Relaxed structures from a DFT study of these cases:
- rutile TiO2 with 1 Al for Ti and 1 interstitial Li in 16 formula units; lowest arrangement found, stress-free
- anatase TiO2 with 1 Al for Ti and 1 interstitial Li in 16 formula units; lowest arrangement found, stress-free

They can include metastable forms, forms that only their symmetry keeps from distorting, and reference structures, such as a clean host or a free molecule. Many lattices were held, and may come from another functional. Learned potentials proposed many of the starting structures, and made any amorphous part.

A crystal, started in the rutile structure (AlLiTi15O32), relaxed in PBEsol with the lattice free:
{"group": "Cm", "cell": {"a": 13.003, "b": 11.713, "c": 9.168, "beta": 134.41}, "sites": [["Al", "2a", 0.1254, 0, 0.0091], ["Li", "2a", 0.1274, 0.5, 0.2557], ["O", "2a", 0.275, 0, 0.0107], ["O", "2a", 0.2778, 0.5, 0.0023], ["O", "2a", 0.2795, 0, 0.5141], ["O", "2a", 0.2888, 0.5, 0.5284], ["O", "2a", 0.4583, 0, 0.9863], ["O", "2a", 0.472, 0, 0.5097], ["O", "2a", 0.4724, 0.5, 0.505], ["O", "2a", 0.4731, 0.5, 0.0023], ["O", "4b", 0.0289, 0.3694, 0.8081], ["O", "4b", 0.0301, 0.1238, 0.3108], ["O", "4b", 0.0337, 0.1229, 0.8182], ["O", "4b", 0.0352, 0.3816, 0.3146], ["O", "4b", 0.2115, 0.3822, 0.1951], ["O", "4b", 0.2167, 0.127, 0.6992], ["O", "4b", 0.2186, 0.1221, 0.2015], ["O", "4b", 0.2204, 0.3706, 0.7045], ["O", "4b", 0.2782, 0.2513, 0.5095], ["O", "4b", 0.283, 0.2513, 0.019], ["O", "4b", 0.4669, 0.2494, 0.4953], ["O", "4b", 0.4706, 0.2484, 0.0041], ["Ti", "2a", 0.1195, 0.5, 0.971], ["Ti", "2a", 0.1257, 0, 0.5114], ["Ti", "2a", 0.1279, 0.5, 0.5362], ["Ti", "4b", 0.1144, 0.2546, 0.4892], ["Ti", "4b", 0.1344, 0.2578, 0.0251], ["Ti", "4b", 0.36, 0.1234, 0.99], ["Ti", "4b", 0.3604, 0.1275, 0.4876], ["Ti", "4b", 0.3846, 0.3734, 0.0115], ["Ti", "4b", 0.3943, 0.3754, 0.5425]]}

A crystal, started in the rutile structure (AlLiTi15O32), relaxed in r2SCAN+rVV10 with the lattice free:
{"group": "Cm", "cell": {"a": 12.979, "b": 11.75, "c": 9.143, "beta": 134.42}, "sites": [["Al", "2a", 0.1252, 0, 0.0088], ["Li", "2a", 0.1273, 0.5, 0.2554], ["O", "2a", 0.2747, 0, 0.011], ["O", "2a", 0.2783, 0.5, 0.0033], ["O", "2a", 0.2798, 0, 0.5149], ["O", "2a", 0.2883, 0.5, 0.5281], ["O", "2a", 0.4581, 0, 0.986], ["O", "2a", 0.4716, 0, 0.5085], ["O", "2a", 0.4719, 0.5, 0.5039], ["O", "2a", 0.4731, 0.5, 0.0015], ["O", "4b", 0.0291, 0.3699, 0.8077], ["O", "4b", 0.0304, 0.124, 0.3107], ["O", "4b", 0.0338, 0.1226, 0.8179], ["O", "4b", 0.035, 0.3814, 0.3135], ["O", "4b", 0.2115, 0.3819, 0.1962], ["O", "4b", 0.2162, 0.1271, 0.6993], ["O", "4b", 0.2182, 0.1216, 0.2013], ["O", "4b", 0.2201, 0.371, 0.7046], ["O", "4b", 0.2784, 0.2512, 0.5102], ["O", "4b", 0.2831, 0.2513, 0.0197], ["O", "4b", 0.4665, 0.2494, 0.4943], ["O", "4b", 0.4701, 0.2485, 0.0031], ["Ti", "2a", 0.1195, 0.5, 0.9718], ["Ti", "2a", 0.1264, 0, 0.5121], ["Ti", "2a", 0.128, 0.5, 0.5355], ["Ti", "4b", 0.1153, 0.2541, 0.4904], ["Ti", "4b", 0.134, 0.257, 0.0248], ["Ti", "4b", 0.3608, 0.1234, 0.9923], ["Ti", "4b", 0.3612, 0.1274, 0.4886], ["Ti", "4b", 0.3847, 0.3736, 0.0114], ["Ti", "4b", 0.3936, 0.3755, 0.5408]]}

A crystal, started in the rutile structure (AlLiTi15O32), relaxed in LDA with the lattice free:
{"group": "Cm", "cell": {"a": 12.883, "b": 11.634, "c": 9.065, "beta": 134.46}, "sites": [["Al", "2a", 0.1246, 0, 0.0074], ["Li", "2a", 0.1271, 0.5, 0.2556], ["O", "2a", 0.275, 0, 0.0109], ["O", "2a", 0.2778, 0.5, 0.0029], ["O", "2a", 0.2801, 0, 0.5159], ["O", "2a", 0.2881, 0.5, 0.529], ["O", "2a", 0.4585, 0, 0.9848], ["O", "2a", 0.4717, 0.5, 0.5036], ["O", "2a", 0.4718, 0, 0.5086], ["O", "2a", 0.4724, 0.5, 0.0002], ["O", "4b", 0.0289, 0.3692, 0.8073], ["O", "4b", 0.0301, 0.1233, 0.3104], ["O", "4b", 0.0334, 0.1236, 0.8169], ["O", "4b", 0.0348, 0.3821, 0.3124], ["O", "4b", 0.2119, 0.3825, 0.1974], ["O", "4b", 0.2165, 0.1279, 0.6995], ["O", "4b", 0.2182, 0.1216, 0.2015], ["O", "4b", 0.2198, 0.3702, 0.7046], ["O", "4b", 0.2777, 0.2513, 0.5094], ["O", "4b", 0.2833, 0.2514, 0.0203], ["O", "4b", 0.4661, 0.2493, 0.4933], ["O", "4b", 0.4706, 0.2483, 0.0036], ["Ti", "2a", 0.1188, 0.5, 0.9726], ["Ti", "2a", 0.1274, 0, 0.5142], ["Ti", "2a", 0.1291, 0.5, 0.5356], ["Ti", "4b", 0.1156, 0.2533, 0.4905], ["Ti", "4b", 0.1339, 0.2562, 0.025], ["Ti", "4b", 0.3624, 0.1271, 0.4902], ["Ti", "4b", 0.3627, 0.1238, 0.9951], ["Ti", "4b", 0.384, 0.3739, 0.011], ["Ti", "4b", 0.392, 0.3752, 0.5377]]}
